Relaxed structures from a DFT study of the etch step (*Ge)2(*GeH)SiF + HF(g) → (*Ge)(*GeH)SiF2 + *GeH (HF breaking the Si-Ge back bond) on Si0.5Ge0.5(100)-(2×1), with one H on each dimer atom

They can include metastable forms, forms that only their symmetry keeps from distorting, and reference structures, such as a clean host or a free molecule. Many lattices were held, and may come from another functional. Learned potentials proposed many of the starting structures, and made any amorphous part.

A slab (2 F, 28 Ge, 24 H and 28 Si atoms), relaxed in r2SCAN+rVV10 with the first 32 atoms held:
82
Lattice="11.0667 0 0 0 11.0667 0 0 0 25" pbc="T T F"
H 3.598 0.842 6.015
H 9.121 0.841 6.005
H 4.704 1.916 6.021
H 10.257 1.954 6.036
H 0.807 3.582 6.037
H 6.372 3.599 6.016
H 1.93 4.685 6.029
H 7.483 4.721 6.046
H 9.133 6.326 6.044
H 3.584 6.371 6
H 4.724 7.489 6.036
H 10.237 7.505 6.044
H 0.831 9.102 6.049
H 6.342 9.119 6.042
H 1.928 10.234 6.016
H 7.467 10.225 6.018
Ge 2.767 0 6.959
Ge 8.3 0 6.959
Si 0 2.767 6.959
Ge 5.533 2.767 6.959
Ge 2.767 5.533 6.959
Si 8.3 5.533 6.959
Si 0 8.3 6.959
Si 5.533 8.3 6.959
Si 1.383 1.383 8.343
Ge 6.917 1.383 8.343
Si 4.15 4.15 8.343
Ge 9.683 4.15 8.343
Si 1.383 6.917 8.343
Si 6.917 6.917 8.343
Ge 4.15 9.683 8.343
Ge 9.683 9.683 8.343
Si 2.724 2.807 9.675
Si 0.055 5.511 9.705
Ge 5.533 5.534 9.723
Ge 2.752 8.28 9.748
Si 8.255 8.303 9.689
Si 5.547 11.049 9.72
Ge 0 0.041 9.766
Ge 8.335 2.74 9.793
Ge 4.112 1.384 10.996
Ge 9.665 6.899 10.987
Si 1.366 4.122 11.138
Si 6.932 4.165 11.065
Si 1.398 9.701 11.073
Si 9.721 1.396 11.236
Ge 4.162 6.919 11.227
Ge 6.904 9.666 11.175
Ge 5.533 2.777 12.374
Si 8.272 5.551 12.359
Ge 11.045 8.322 12.38
Si 2.759 11.062 12.377
Si 0.043 2.755 12.586
Ge 2.734 5.483 12.62
Ge 8.342 11.061 12.643
Si 5.531 8.31 12.651
Ge 9.623 4.221 13.834
Si 6.98 6.842 13.85
Si 4.081 9.781 13.848
Si 1.456 1.292 13.853
Ge 6.83 1.438 13.941
Ge 1.309 6.988 13.942
Si 9.782 9.62 13.932
Ge 4.224 4.071 13.966
Si 4.999 0.454 15.123
Si 6.065 5.083 15.123
Si 10.505 6.059 15.073
Ge 8.781 7.798 15.131
Ge 2.264 8.889 15.146
Si 0.502 10.602 15.101
Ge 3.261 2.175 15.177
Ge 7.777 3.328 15.172
H 5.359 0.031 16.508
F 0.101 2.936 16.509
H 5.724 5.5 16.515
H 0.157 11 16.495
H 2.863 2.514 16.626
H 8.196 2.992 16.618
F 10.861 5.554 16.601
H 8.383 8.127 16.586
H 2.671 8.532 16.593
H 0.011 3.847 16.709

A slab (2 F, 28 Ge, 24 H and 28 Si atoms), relaxed in r2SCAN+rVV10 with the first 32 atoms held:
82
Lattice="11.0667 0 0 0 11.0667 0 0 0 25" pbc="T T F"
H 3.598 0.842 6.015
H 9.121 0.841 6.005
H 4.704 1.916 6.021
H 10.257 1.954 6.036
H 0.807 3.582 6.037
H 6.372 3.599 6.016
H 1.93 4.685 6.029
H 7.483 4.721 6.046
H 9.133 6.326 6.044
H 3.584 6.371 6
H 4.724 7.489 6.036
H 10.237 7.505 6.044
H 0.831 9.102 6.049
H 6.342 9.119 6.042
H 1.928 10.234 6.016
H 7.467 10.225 6.018
Ge 2.767 0 6.959
Ge 8.3 0 6.959
Si 0 2.767 6.959
Ge 5.533 2.767 6.959
Ge 2.767 5.533 6.959
Si 8.3 5.533 6.959
Si 0 8.3 6.959
Si 5.533 8.3 6.959
Si 1.383 1.383 8.343
Ge 6.917 1.383 8.343
Si 4.15 4.15 8.343
Ge 9.683 4.15 8.343
Si 1.383 6.917 8.343
Si 6.917 6.917 8.343
Ge 4.15 9.683 8.343
Ge 9.683 9.683 8.343
Si 2.723 2.807 9.674
Si 0.054 5.511 9.704
Ge 5.538 5.532 9.728
Ge 2.752 8.28 9.744
Si 8.256 8.301 9.69
Si 5.55 11.047 9.718
Ge 11.065 0.045 9.766
Ge 8.333 2.743 9.793
Ge 4.116 1.385 10.991
Ge 9.666 6.898 10.99
Si 1.363 4.121 11.135
Si 6.942 4.169 11.075
Si 1.396 9.699 11.066
Si 9.716 1.401 11.236
Ge 4.163 6.922 11.224
Ge 6.906 9.667 11.176
Ge 5.539 2.774 12.373
Si 8.289 5.546 12.377
Ge 11.046 8.323 12.376
Si 2.767 11.053 12.364
Si 0.034 2.763 12.589
Ge 2.724 5.493 12.609
Si 5.536 8.307 12.65
Ge 8.34 11.064 12.646
Si 1.446 1.276 13.823
Si 4.08 9.775 13.845
Ge 4.23 4.092 13.947
Ge 9.639 4.229 13.876
Si 6.986 6.844 13.853
Ge 1.296 6.982 13.937
Si 9.778 9.617 13.928
Ge 6.832 1.444 13.952
Si 4.998 0.448 15.123
Ge 3.263 2.176 15.122
Si 6.066 5.087 15.126
Si 10.52 6.065 15.129
Ge 8.786 7.798 15.135
Ge 2.266 8.875 15.135
Si 0.508 10.589 15.089
Ge 7.776 3.331 15.187
F 0.052 2.778 16.391
H 5.33 0.045 16.52
H 5.707 5.503 16.514
H 0.175 10.99 16.485
H 2.814 2.524 16.579
H 0.959 2.803 16.6
H 8.177 2.987 16.636
F 10.904 5.689 16.649
H 8.371 8.153 16.579
H 2.672 8.528 16.585

A slab (2 F, 28 Ge, 24 H and 28 Si atoms), relaxed in r2SCAN+rVV10 with the first 32 atoms held:
82
Lattice="11.0667 0 0 0 11.0667 0 0 0 25" pbc="T T F"
H 3.598 0.842 6.015
H 9.121 0.841 6.005
H 4.704 1.916 6.021
H 10.257 1.954 6.036
H 0.807 3.582 6.037
H 6.372 3.599 6.016
H 1.93 4.685 6.029
H 7.483 4.721 6.046
H 9.133 6.326 6.044
H 3.584 6.371 6
H 4.724 7.489 6.036
H 10.237 7.505 6.044
H 0.831 9.102 6.049
H 6.342 9.119 6.042
H 1.928 10.234 6.016
H 7.467 10.225 6.018
Ge 2.767 0 6.959
Ge 8.3 0 6.959
Si 0 2.767 6.959
Ge 5.533 2.767 6.959
Ge 2.767 5.533 6.959
Si 8.3 5.533 6.959
Si 0 8.3 6.959
Si 5.533 8.3 6.959
Si 1.383 1.383 8.343
Ge 6.917 1.383 8.343
Si 4.15 4.15 8.343
Ge 9.683 4.15 8.343
Si 1.383 6.917 8.343
Si 6.917 6.917 8.343
Ge 4.15 9.683 8.343
Ge 9.683 9.683 8.343
Si 2.724 2.807 9.675
Si 0.055 5.511 9.705
Ge 5.539 5.531 9.728
Ge 2.755 8.276 9.747
Si 8.254 8.302 9.69
Si 5.548 11.049 9.72
Ge 11.066 0.045 9.763
Ge 8.332 2.743 9.794
Ge 4.117 1.387 10.996
Ge 9.664 6.897 10.989
Si 1.37 4.126 11.138
Si 6.937 4.164 11.077
Si 1.399 9.703 11.063
Si 9.717 1.399 11.235
Ge 4.166 6.915 11.229
Ge 6.904 9.667 11.177
Ge 5.527 2.784 12.385
Si 8.28 5.547 12.374
Ge 11.045 8.329 12.366
Si 2.767 11.055 12.367
Si 0.044 2.757 12.582
Ge 2.739 5.482 12.624
Ge 8.338 11.065 12.644
Si 5.534 8.305 12.653
Si 1.462 1.287 13.833
Si 4.081 9.776 13.848
Ge 6.825 1.439 13.947
Ge 9.634 4.219 13.86
Si 6.981 6.838 13.86
Ge 1.309 6.997 13.919
Si 9.779 9.619 13.922
Ge 4.218 4.076 13.985
Si 4.993 0.449 15.126
Si 6.059 5.086 15.142
Si 10.52 6.072 15.074
Ge 8.786 7.799 15.132
Ge 2.264 8.882 15.142
Si 0.506 10.598 15.082
Ge 3.255 2.171 15.177
Ge 7.771 3.328 15.181
H 5.349 0.025 16.511
H 5.728 5.502 16.534
H 0.156 11.013 16.473
H 2.82 2.49 16.621
H 8.195 2.981 16.625
F 10.954 5.636 16.603
H 8.395 8.136 16.587
H 2.658 8.525 16.59
F 2.509 5.365 16.663
H 1.584 5.419 16.795

A slab (2 F, 28 Ge, 24 H and 28 Si atoms), relaxed in r2SCAN+rVV10 with the first 32 atoms held:
82
Lattice="11.0667 0 0 0 11.0667 0 0 0 25" pbc="T T F"
H 3.598 0.842 6.015
H 9.121 0.841 6.005
H 4.704 1.916 6.021
H 10.257 1.954 6.036
H 0.807 3.582 6.037
H 6.372 3.599 6.016
H 1.93 4.685 6.029
H 7.483 4.721 6.046
H 9.133 6.326 6.044
H 3.584 6.371 6
H 4.724 7.489 6.036
H 10.237 7.505 6.044
H 0.831 9.102 6.049
H 6.342 9.119 6.042
H 1.928 10.234 6.016
H 7.467 10.225 6.018
Ge 2.767 0 6.959
Ge 8.3 0 6.959
Si 0 2.767 6.959
Ge 5.533 2.767 6.959
Ge 2.767 5.533 6.959
Si 8.3 5.533 6.959
Si 0 8.3 6.959
Si 5.533 8.3 6.959
Si 1.383 1.383 8.343
Ge 6.917 1.383 8.343
Si 4.15 4.15 8.343
Ge 9.683 4.15 8.343
Si 1.383 6.917 8.343
Si 6.917 6.917 8.343
Ge 4.15 9.683 8.343
Ge 9.683 9.683 8.343
Si 2.711 2.805 9.672
Si 0.051 5.508 9.706
Ge 5.562 5.522 9.72
Ge 2.749 8.283 9.74
Si 8.255 8.289 9.693
Si 5.549 11.042 9.718
Ge 11.056 0.068 9.766
Ge 8.333 2.747 9.8
Ge 4.102 1.377 10.978
Ge 9.649 6.869 11.003
Si 1.385 9.717 11.048
Si 1.352 4.12 11.142
Si 6.956 4.17 11.104
Ge 4.192 6.922 11.184
Ge 6.907 9.656 11.174
Si 9.716 1.425 11.263
Ge 11.027 8.334 12.333
Ge 5.518 2.764 12.354
Si 2.751 11.055 12.364
Ge 2.784 5.472 12.546
Si 8.293 5.542 12.451
Si 5.52 8.3 12.647
Ge 8.341 11.05 12.636
Si 0.025 2.796 12.652
Si 1.445 1.277 13.842
Ge 1.397 7.041 13.77
Si 4.052 9.759 13.841
Ge 6.774 1.383 13.903
Ge 4.211 4.062 13.944
Si 6.945 6.84 13.886
Si 9.782 9.598 13.916
Ge 9.581 4.215 14.02
H 0.377 6.132 14.49
Si 4.962 0.427 15.113
Si 6.026 5.049 15.143
Ge 2.249 8.854 15.139
Si 0.5 10.576 15.088
Ge 3.245 2.17 15.158
Ge 7.668 3.221 15.188
Ge 8.668 7.908 15.192
Si 9.858 5.88 15.801
H 5.34 0.02 16.497
H 5.653 5.451 16.528
H 8.094 8.469 16.514
H 0.149 10.977 16.481
H 2.825 2.526 16.6
H 8.022 2.808 16.629
H 2.653 8.45 16.571
F 0.105 5.982 16.713
F 8.813 5.352 16.918

A slab (2 F, 28 Ge, 24 H and 28 Si atoms), relaxed in r2SCAN+rVV10 with the first 32 atoms held:
82
Lattice="11.0667 0 0 0 11.0667 0 0 0 25" pbc="T T F"
H 3.598 0.842 6.015
H 9.121 0.841 6.006
H 4.704 1.916 6.021
H 10.257 1.954 6.036
H 0.807 3.582 6.037
H 6.372 3.599 6.017
H 1.93 4.685 6.029
H 7.483 4.721 6.046
H 9.133 6.326 6.044
H 3.584 6.371 6
H 4.724 7.488 6.036
H 10.237 7.505 6.044
H 0.831 9.102 6.049
H 6.342 9.119 6.042
H 1.928 10.234 6.017
H 7.467 10.225 6.018
Ge 2.767 0 6.959
Ge 8.3 0 6.959
Si 0 2.767 6.959
Ge 5.533 2.767 6.959
Ge 2.767 5.533 6.959
Si 8.3 5.533 6.959
Si 0 8.3 6.959
Si 5.533 8.3 6.959
Si 1.383 1.383 8.343
Ge 6.917 1.383 8.343
Si 4.15 4.15 8.343
Ge 9.683 4.15 8.343
Si 1.383 6.917 8.343
Si 6.917 6.917 8.343
Ge 4.15 9.683 8.343
Ge 9.683 9.683 8.343
Si 2.725 2.818 9.673
Si 0.058 5.515 9.706
Ge 5.513 5.544 9.732
Si 8.265 8.302 9.691
Si 5.553 11.047 9.717
Ge 0.011 0.014 9.756
Ge 8.326 2.749 9.785
Ge 2.747 8.279 9.756
Ge 4.12 1.395 10.979
Ge 9.688 6.913 10.998
Si 1.367 4.133 11.143
Si 6.924 4.178 11.06
Si 1.39 9.679 11.1
Si 9.713 1.369 11.181
Ge 6.912 9.663 11.173
Ge 4.134 6.92 11.261
Si 8.281 5.561 12.341
Si 2.782 11.062 12.349
Ge 5.531 2.791 12.372
Si 0.044 2.701 12.508
Ge 11.044 8.307 12.452
Ge 8.342 0.015 12.627
Si 5.55 8.303 12.65
Ge 2.689 5.497 12.694
Ge 9.594 4.125 13.71
Si 1.473 1.294 13.807
Si 4.129 9.817 13.816
Ge 6.845 1.466 13.938
Si 7.01 6.839 13.854
Si 9.774 9.671 13.941
Ge 4.237 4.088 13.978
Ge 1.297 7.03 14.086
H 10.549 5.096 14.434
Si 5.02 0.477 15.112
Si 6.095 5.084 15.134
Ge 2.344 8.968 15.141
Si 0.533 10.633 15.09
Ge 3.264 2.182 15.154
Ge 7.813 3.336 15.175
Ge 8.665 7.951 15.193
Si 10.69 6.791 15.845
H 0.196 0.007 16.473
H 5.365 0.041 16.496
H 5.764 5.502 16.527
H 8.044 8.49 16.503
H 2.817 2.507 16.596
H 8.271 2.984 16.604
H 2.785 8.68 16.59
F 10.551 5.457 16.718
F 0.153 7.825 16.965
